Crystal record: KRb3SeS4 (R3m)

KRb3SeS4 was derived from Rb4SeS4 (P-43m; itself a randomly generated crystal) by replacing 25% of the Rb by K in an ordered pattern.

We optimised the atoms and lattice with plane-wave PBE in VASP, keeping the symmetry. We then ran the hybrid HSE06@PBE (GPAW) on the result. For comparison we relaxed it with the machine-learned potential MACE-MPA-0.

Computing times, on virtual CPUs of a shared server
Method | k-points | One run
PBE (VASP) | 4×4×4 | not given
HSE06@PBE (GPAW) | 2×2×2 | 40 s on 2 CPUs
MACE-MPA-0 | n/a | under 1 s on 1 CPU
One run is the wall time to compute the 9-atom cell from scratch, at fixed geometry with those k-points, plus any analysis of its bands, orbitals and charges, which differs between methods.

A machine-learned potential finds that this structure, once disturbed, distorts and gains at least 37 meV per atom. The formation energy's elemental references include the S8 molecule.

The crystal is trigonal (R3m). Its primitive cell in extended XYZ format, in Å:
9
Lattice="4.7714 0.0172 4.7956 4.7714 -0.0172 -4.7956 0 6.7649 0.0243" pbc="T T T"
S 4.771 4.808 -1.991
S 6.781 1.966 0.019
S 4.771 4.74 1.932
S 2.762 1.966 0.019
Se 4.771 3.369 -0.007
K 4.771 1.521 -2.621
Rb 7.489 5.305 0.014
Rb 4.771 1.462 2.731
Rb 2.054 5.305 0.014

Property | Method and value
Band gap (eV) | PBE gives 1.46, HSE06@PBE gives 1.86
Formation energy (eV/atom) | PBE gives −0.673, MACE-MPA-0 gives −0.674
Volume per atom (Å³) | PBE gives 34.40, MACE-MPA-0 gives 35.13
Bulk modulus (GPa) | MACE-MPA-0 gives 13
Harmonic-mean electron mass (m_e) | PBE gives 1.920

In PBE the gap is direct; the valence edge is mainly S p; the conduction edge is mainly S p and Se p.

At 0 K, MACE-MPA-0 finds it unstable, with imaginary vibration in a supercell of 72 atoms (down to 30i cm⁻¹).